Relaxed structures from a DFT study of gaseous NHBr2; name: dibromoamine

They can include metastable forms and fragments. An ion may have rearranged or come apart. Learned potentials proposed many of the starting structures.

The neutral form of NHBr2 (2 Br, 1 H and 1 N atoms, singlet), relaxed in ωB97X-D3(BJ):
4
pbc="F F F"
N -0.292 -0.146 -0.369
H 0.533 -0.639 -0.705
Br 0.292 1.64 -0.283
Br -0.533 -0.855 1.357

The cation of NHBr2 (2 Br, 1 H and 1 N atoms, charge +1, doublet), relaxed in ωB97X-D3(BJ):
4
pbc="F F F"
N 0.053 -0.091 -0.118
H 0.414 -0.681 -0.869
Br 0.253 1.667 -0.279
Br -0.719 -0.895 1.265

The anion of NHBr2 (2 Br, 1 H and 1 N atoms, charge -1, doublet), relaxed in ωB97X-D3(BJ):
4
pbc="F F F"
N -0.528 -0.92 -0.287
H -0.072 0.011 -0.45
Br 0.93 2.048 -0.778
Br -0.33 -1.138 1.515
